Relaxed crystal structures

Sr2Pd4P3 (I-4m2), relaxed in r2SCAN:
{"group": "I-4m2", "cell": {"a": 4.212, "c": 19.315}, "sites": [["Sr", "4e", 0, 0, 0.1286], ["Pd", "4e", 0, 0, 0.3035], ["Pd", "4f", 0, 0.5, 0.4996], ["P", "2c", 0, 0.5, 0.25], ["P", "4e", 0, 0, 0.4285]]}

Sr4IrPt3P4 (R3), relaxed in r2SCAN:
{"group": "R3", "cell": {"a": 9.031, "c": 11.054}, "sites": [["Sr", "3a", 0, 0, 0.1034], ["Sr", "9b", 0.097, 0.6901, 0.2937], ["Ir", "3a", 0, 0, 0.4055], ["Pt", "9b", 0.8957, 0.289, 0.1938], ["P", "3a", 0, 0, 0.8224], ["P", "9b", 0.6082, 0.7279, 0.0538]]}

Sr4Pt4SiP3 (R3), relaxed in r2SCAN:
{"group": "R3", "cell": {"a": 9.053, "c": 11.204}, "sites": [["Sr", "3a", 0, 0, 0.106], ["Sr", "9b", 0.0922, 0.69, 0.2879], ["Pt", "3a", 0, 0, 0.3987], ["Pt", "9b", 0.8952, 0.2874, 0.1893], ["Si", "3a", 0, 0, 0.8264], ["P", "9b", 0.6175, 0.7327, 0.0496]]}

Sr4Pt4GeP3 (R3), relaxed in r2SCAN:
{"group": "R3", "cell": {"a": 9.105, "c": 11.219}, "sites": [["Sr", "3a", 0, 0, 0.107], ["Sr", "9b", 0.0916, 0.6905, 0.2916], ["Pt", "3a", 0, 0, 0.4041], ["Pt", "9b", 0.903, 0.2859, 0.1943], ["Ge", "3a", 0, 0, 0.8242], ["P", "9b", 0.6154, 0.7333, 0.054]]}

SrPdP (P213), relaxed in r2SCAN:
{"group": "P2_13", "cell": {"a": 6.426}, "sites": [["Sr", "4a", 0.1019, 0.1019, 0.1019], ["Pd", "4a", 0.4075, 0.4075, 0.4075], ["P", "4a", 0.8221, 0.8221, 0.8221]]}

Sr3RuRh5P6 (C2), relaxed in r2SCAN:
{"group": "C2", "cell": {"a": 11.686, "b": 6.708, "c": 7.051, "beta": 90.17}, "sites": [["Sr", "2a", 0, 0, 0], ["Sr", "4c", 0.2005, 0.4013, 0.333], ["Ru", "2b", 0, 0.0779, 0.5], ["Rh", "2a", 0, 0.4716, 0], ["Rh", "4c", 0.0641, 0.6644, 0.6665], ["Rh", "4c", 0.2413, 0.36, 0.8344], ["P", "4c", 0.0601, 0.318, 0.706], ["P", "4c", 0.11, 0.8325, 0.3748], ["P", "4c", 0.1684, 0.6505, 0.9581]]}

Sr4Pt4GeP3 (P-6m2), relaxed in r2SCAN:
{"group": "P-6m2", "cell": {"a": 8.278, "c": 4.55}, "sites": [["Sr", "1d", "1/3", "2/3", 0.5], ["Sr", "3k", 0.8297, 0.1703, 0.5], ["Pt", "1e", "2/3", "1/3", 0], ["Pt", "3j", 0.1719, 0.8281, 0], ["Ge", "1a", 0, 0, 0], ["P", "3j", 0.5016, 0.4984, 0]]}

Sr4Pt4GeP3 (P21), relaxed in r2SCAN:
{"group": "P2_1", "cell": {"a": 12.911, "b": 6.433, "c": 6.468, "beta": 89.56}, "sites": [["Sr", "2a", 0.0513, 0.108, 0.8511], ["Sr", "2a", 0.5579, 0.1207, 0.8733], ["Sr", "2a", 0.1927, 0.9014, 0.3514], ["Sr", "2a", 0.6985, 0.8918, 0.3594], ["Pt", "2a", 0.2002, 0.4145, 0.1563], ["Pt", "2a", 0.7128, 0.4174, 0.1509], ["Pt", "2a", 0.0454, 0.596, 0.6573], ["Pt", "2a", 0.5501, 0.598, 0.6762], ["Ge", "2a", 0.414, 0.8356, 0.5807], ["P", "2a", 0.9133, 0.8296, 0.574], ["P", "2a", 0.8404, 0.1756, 0.078], ["P", "2a", 0.3337, 0.1854, 0.0697]]}
